Relaxed structures from a DFT study of Cl2 adsorbed on Si(110), with one H on each top Si atom

They can include metastable forms and reference structures, such as a clean host or a free molecule. Learned potentials proposed many of the starting structures, and made any amorphous part.

A slab (Cl2H24Si60), relaxed in r2SCAN+rVV10 with the first 24 atoms held:
86
Lattice="11.531 0 0 0 10.8715 0 0 0 27" pbc="T T F"
H 0 0.874 5
H 3.844 0.874 5
H 7.687 0.874 5
H 1.922 3.203 5
H 5.766 3.203 5
H 9.609 3.203 5
H 0 6.309 5
H 3.844 6.309 5
H 7.687 6.309 5
H 1.922 8.639 5
H 5.766 8.639 5
H 9.609 8.639 5
Si 0 0 6.214
Si 3.844 0 6.214
Si 7.687 0 6.214
Si 1.922 4.077 6.214
Si 5.766 4.077 6.214
Si 9.609 4.077 6.214
Si 0 5.436 6.214
Si 3.844 5.436 6.214
Si 7.687 5.436 6.214
Si 1.922 9.513 6.214
Si 5.766 9.513 6.214
Si 9.609 9.513 6.214
Si 0 1.359 8.128
Si 3.844 1.36 8.129
Si 7.687 1.361 8.127
Si 1.921 2.718 8.129
Si 5.765 2.719 8.129
Si 9.61 2.718 8.129
Si 0 6.795 8.129
Si 3.843 6.795 8.128
Si 7.688 6.795 8.129
Si 1.922 8.154 8.128
Si 5.766 8.153 8.128
Si 9.609 8.154 8.129
Si 0 0 10.047
Si 3.843 0 10.048
Si 1.921 4.077 10.048
Si 5.766 4.079 10.048
Si 9.61 4.077 10.048
Si -0.001 5.437 10.049
Si 3.842 5.435 10.046
Si 7.688 5.437 10.05
Si 1.922 9.512 10.048
Si 5.764 9.512 10.047
Si 9.611 9.512 10.048
Si 7.688 10.869 10.043
Si 0.001 1.356 11.968
Si 3.842 1.359 11.968
Si 7.687 1.367 11.955
Si 1.921 2.719 11.969
Si 5.762 2.721 11.968
Si 9.613 2.72 11.969
Si -0.001 6.796 11.97
Si 3.842 6.791 11.968
Si 7.69 6.796 11.971
Si 5.764 8.148 11.964
Si 1.922 8.153 11.967
Si 9.61 8.16 11.973
Si 7.677 10.848 13.848
Si 1.921 4.084 13.881
Si 5.767 4.085 13.88
Si 9.61 4.084 13.882
Si 0 5.428 13.88
Si 3.844 5.425 13.88
Si 7.689 5.427 13.881
Si 1.919 9.518 13.878
Si 5.753 9.512 13.876
Si 9.613 9.527 13.89
Si 0.005 10.87 13.885
Si 3.839 10.863 13.879
H 0.027 0.879 15.091
H 3.844 0.863 15.094
H 7.624 0.889 15.05
H 1.92 3.21 15.093
H 5.769 3.208 15.091
H 9.611 3.207 15.091
H -0.001 6.303 15.092
H 3.844 6.302 15.091
H 7.688 6.301 15.094
H 1.921 8.645 15.091
H 5.77 8.644 15.093
H 9.597 8.648 15.097
Cl 8.93 0.688 16.864
Cl 10.139 0.654 18.487

A slab (Cl2H24Si60), relaxed in r2SCAN+rVV10 with the first 24 atoms held:
86
Lattice="11.531 0 0 0 10.8715 0 0 0 27" pbc="T T F"
H 0 0.874 5
H 3.844 0.874 5
H 7.687 0.874 5
H 1.922 3.203 5
H 5.766 3.203 5
H 9.609 3.203 5
H 0 6.309 5
H 3.844 6.309 5
H 7.687 6.309 5
H 1.922 8.639 5
H 5.766 8.639 5
H 9.609 8.639 5
Si 0 0 6.214
Si 3.844 0 6.214
Si 7.687 0 6.214
Si 1.922 4.077 6.214
Si 5.766 4.077 6.214
Si 9.609 4.077 6.214
Si 0 5.436 6.214
Si 3.844 5.436 6.214
Si 7.687 5.436 6.214
Si 1.922 9.513 6.214
Si 5.766 9.513 6.214
Si 9.609 9.513 6.214
Si 0 1.359 8.128
Si 3.844 1.359 8.129
Si 7.688 1.359 8.129
Si 1.922 2.718 8.128
Si 5.766 2.718 8.129
Si 9.61 2.718 8.128
Si 0 6.795 8.129
Si 3.844 6.796 8.127
Si 7.688 6.795 8.128
Si 1.922 8.154 8.129
Si 5.766 8.154 8.129
Si 9.61 8.154 8.129
Si 0 -0.001 10.046
Si 3.846 0.001 10.049
Si 7.688 0.001 10.049
Si 1.922 4.077 10.047
Si 5.768 4.076 10.048
Si 9.61 4.076 10.048
Si 0 5.436 10.047
Si 3.845 5.433 10.044
Si 7.689 5.436 10.046
Si 1.923 9.514 10.047
Si 5.767 9.513 10.048
Si 9.609 9.512 10.048
Si 0 1.355 11.967
Si 3.848 1.36 11.97
Si 7.688 1.359 11.97
Si 1.923 2.713 11.963
Si 5.769 2.724 11.972
Si 9.611 2.716 11.967
Si 0 6.794 11.968
Si 3.844 6.802 11.957
Si 7.69 6.792 11.967
Si 1.92 8.156 11.967
Si 5.771 8.155 11.969
Si 9.61 8.154 11.968
Si 3.836 5.41 13.85
Si 1.912 4.076 13.877
Si 5.773 4.09 13.89
Si 9.609 4.081 13.878
Si 7.696 5.433 13.883
Si 11.528 5.426 13.879
Si 1.925 9.521 13.879
Si 5.768 9.519 13.882
Si 9.61 9.52 13.88
Si 0.002 10.861 13.88
Si 3.847 10.863 13.88
Si 7.689 10.863 13.88
H 0.002 0.866 15.091
H 3.846 0.864 15.093
H 7.69 0.865 15.093
H 1.925 3.206 15.092
H 5.759 3.208 15.095
H 9.61 3.209 15.092
H 0.002 6.298 15.093
H 3.786 6.318 15.056
H 7.725 6.316 15.087
H 1.928 8.643 15.09
H 5.768 8.642 15.091
H 9.61 8.645 15.093
Cl 5.179 6.1 16.836
Cl 6.489 6.01 18.375

A slab (Cl2H24Si60), relaxed in r2SCAN+rVV10 with the first 24 atoms held:
86
Lattice="11.531 0 0 0 10.8715 0 0 0 27" pbc="T T F"
H 0 0.874 5
H 3.844 0.874 5
H 7.687 0.874 5
H 1.922 3.203 5
H 5.766 3.203 5
H 9.609 3.203 5
H 0 6.309 5
H 3.844 6.309 5
H 7.687 6.309 5
H 1.922 8.639 5
H 5.766 8.639 5
H 9.609 8.639 5
Si 0 0 6.214
Si 3.844 0 6.214
Si 7.687 0 6.214
Si 1.922 4.077 6.214
Si 5.766 4.077 6.214
Si 9.609 4.077 6.214
Si 0 5.436 6.214
Si 3.844 5.436 6.214
Si 7.687 5.436 6.214
Si 1.922 9.513 6.214
Si 5.766 9.513 6.214
Si 9.609 9.513 6.214
Si 0 1.359 8.128
Si 3.844 1.36 8.128
Si 7.687 1.359 8.129
Si 1.921 2.718 8.128
Si 5.766 2.718 8.129
Si 9.609 2.718 8.129
Si -0.001 6.795 8.129
Si 3.844 6.795 8.129
Si 7.688 6.795 8.129
Si 1.922 8.153 8.129
Si 5.766 8.152 8.127
Si 9.609 8.154 8.128
Si 0 0.001 10.048
Si 3.842 0 10.047
Si 7.689 0.001 10.049
Si 1.921 4.078 10.046
Si 5.767 4.076 10.05
Si 9.608 4.075 10.049
Si 3.844 5.434 10.047
Si 7.688 5.436 10.047
Si 11.53 5.436 10.048
Si 1.921 9.513 10.048
Si 5.766 9.515 10.043
Si 9.61 9.513 10.047
Si 0 1.36 11.967
Si 3.842 1.365 11.963
Si 7.688 1.353 11.974
Si 1.92 2.722 11.967
Si 5.769 2.717 11.971
Si 9.608 2.717 11.969
Si -0.001 6.794 11.969
Si 3.84 6.792 11.968
Si 7.691 6.793 11.969
Si 5.765 8.146 11.955
Si 1.921 8.154 11.968
Si 9.61 8.156 11.968
Si 5.754 9.537 13.846
Si 3.831 0.001 13.876
Si 1.922 4.088 13.88
Si 5.767 4.085 13.881
Si 9.61 4.084 13.88
Si -0.001 5.428 13.881
Si 3.846 5.428 13.881
Si 7.689 5.428 13.881
Si 1.917 9.521 13.879
Si 9.614 9.514 13.885
Si 7.691 10.857 13.891
Si 11.528 10.866 13.878
H 5.699 8.625 15.05
H 0 0.868 15.091
H 3.848 0.869 15.092
H 7.675 0.863 15.099
H 1.923 3.211 15.091
H 5.766 3.212 15.093
H 9.609 3.21 15.092
H 3.848 6.305 15.091
H 7.691 6.304 15.091
H 11.529 6.303 15.093
H 9.638 8.633 15.091
H 1.923 8.65 15.094
Cl 7.003 8.756 16.854
Cl 8.209 8.701 18.48

A slab (Cl2H24Si60), relaxed in r2SCAN+rVV10 with the first 24 atoms held:
86
Lattice="11.531 0 0 0 10.8715 0 0 0 27" pbc="T T F"
H 0 0.874 5
H 3.844 0.874 5
H 7.687 0.874 5
H 1.922 3.203 5
H 5.766 3.203 5
H 9.609 3.203 5
H 0 6.309 5
H 3.844 6.309 5
H 7.687 6.309 5
H 1.922 8.639 5
H 5.766 8.639 5
H 9.609 8.639 5
Si 0 0 6.214
Si 3.844 0 6.214
Si 7.687 0 6.214
Si 1.922 4.077 6.214
Si 5.766 4.077 6.214
Si 9.609 4.077 6.214
Si 0 5.436 6.214
Si 3.844 5.436 6.214
Si 7.687 5.436 6.214
Si 1.922 9.513 6.214
Si 5.766 9.513 6.214
Si 9.609 9.513 6.214
Si 0.001 1.359 8.129
Si 3.843 1.359 8.129
Si 7.689 1.358 8.129
Si 1.922 2.718 8.129
Si 5.766 2.716 8.125
Si 9.61 2.718 8.129
Si 0.001 6.795 8.129
Si 3.844 6.795 8.129
Si 7.688 6.796 8.129
Si 1.922 8.154 8.129
Si 5.766 8.154 8.129
Si 9.61 8.154 8.129
Si 0.002 0 10.049
Si 1.922 4.077 10.049
Si 5.766 4.08 10.039
Si 9.611 4.077 10.049
Si 0.001 5.437 10.05
Si 3.843 5.437 10.048
Si 7.689 5.437 10.049
Si 1.922 9.511 10.049
Si 9.611 9.512 10.048
Si 3.844 10.87 10.048
Si 7.689 10.869 10.048
Si 5.766 9.511 10.05
Si 5.766 2.708 11.949
Si 0.002 1.359 11.97
Si 3.841 1.356 11.968
Si 7.692 1.356 11.967
Si 1.923 2.721 11.97
Si 9.612 2.719 11.969
Si 0.002 6.794 11.971
Si 3.844 6.792 11.971
Si 7.689 6.796 11.969
Si 1.923 8.155 11.971
Si 5.765 8.154 11.972
Si 9.612 8.155 11.97
Si 5.772 4.098 13.839
Si 1.924 4.079 13.888
Si 9.616 4.082 13.882
Si 0.005 5.427 13.883
Si 3.842 5.426 13.887
Si 7.698 5.43 13.882
Si 1.924 9.523 13.882
Si 5.766 9.522 13.883
Si 9.61 9.523 13.881
Si 0.002 10.864 13.882
Si 3.845 10.867 13.884
Si 7.687 10.865 13.881
H 5.8 3.168 15.03
H 0.001 0.868 15.093
H 3.847 0.875 15.093
H 7.686 0.871 15.091
H 1.919 3.2 15.096
H 9.611 3.208 15.095
H 0.002 6.301 15.095
H 3.862 6.302 15.096
H 7.679 6.298 15.098
H 1.925 8.647 15.094
H 5.767 8.648 15.095
H 9.609 8.647 15.092
Cl 4.864 3.537 16.978
Cl 4.038 3.728 18.822

A slab (Cl2H24Si60), relaxed in r2SCAN+rVV10 with the first 24 atoms held:
86
Lattice="11.531 0 0 0 10.8715 0 0 0 27" pbc="T T F"
H 0 0.874 5
H 3.844 0.874 5
H 7.687 0.874 5
H 1.922 3.203 5
H 5.766 3.203 5
H 9.609 3.203 5
H 0 6.309 5
H 3.844 6.309 5
H 7.687 6.309 5
H 1.922 8.639 5
H 5.766 8.639 5
H 9.609 8.639 5
Si 0 0 6.214
Si 3.844 0 6.214
Si 7.687 0 6.214
Si 1.922 4.077 6.214
Si 5.766 4.077 6.214
Si 9.609 4.077 6.214
Si 0 5.436 6.214
Si 3.844 5.436 6.214
Si 7.687 5.436 6.214
Si 1.922 9.513 6.214
Si 5.766 9.513 6.214
Si 9.609 9.513 6.214
Si 0 1.358 8.13
Si 3.844 1.371 8.107
Si 7.688 1.358 8.13
Si 1.918 2.722 8.129
Si 5.77 2.722 8.129
Si 9.609 2.718 8.13
Si 3.844 6.796 8.127
Si 7.69 6.793 8.131
Si 11.529 6.793 8.131
Si 1.92 8.152 8.133
Si 5.768 8.152 8.133
Si 9.609 8.155 8.13
Si 3.844 0.002 10.001
Si 1.92 4.082 10.049
Si 5.768 4.082 10.049
Si 3.844 5.437 10.044
Si 0.003 10.869 10.05
Si 7.685 10.869 10.05
Si 9.61 4.067 10.056
Si 7.693 5.438 10.054
Si 11.526 5.438 10.054
Si 1.926 9.515 10.053
Si 5.762 9.515 10.053
Si 9.61 9.514 10.051
Si 3.844 1.39 11.877
Si 0.016 1.349 11.972
Si 7.673 1.349 11.972
Si 1.917 2.728 11.973
Si 5.771 2.728 11.973
Si 9.61 2.692 11.971
Si 0 6.807 11.971
Si 3.844 6.781 11.971
Si 7.688 6.807 11.971
Si 1.938 8.157 11.978
Si 5.75 8.157 11.978
Si 9.61 8.171 11.98
H 3.845 0.435 13.028
Si 0.031 0.007 13.899
Si 7.658 0.007 13.899
Si 1.916 4.092 13.887
Si 5.773 4.092 13.888
Si 9.61 4.07 13.863
Si 3.844 5.423 13.887
Si 7.699 5.424 13.871
Si 11.521 5.424 13.871
Si 9.61 9.555 13.887
Si 1.794 9.319 14.026
Si 5.895 9.319 14.026
H 1.292 8.275 14.97
H 6.397 8.275 14.97
H 0.025 0.886 15.107
H 7.664 0.886 15.107
H 1.888 3.226 15.102
H 5.8 3.226 15.102
H 9.61 3.211 15.086
H 3.844 6.315 15.086
H 7.733 6.266 15.103
H 11.487 6.266 15.102
H 9.61 8.678 15.097
Si 3.845 9.91 15.074
Cl 3.845 1.005 15.731
Cl 3.845 8.791 16.823
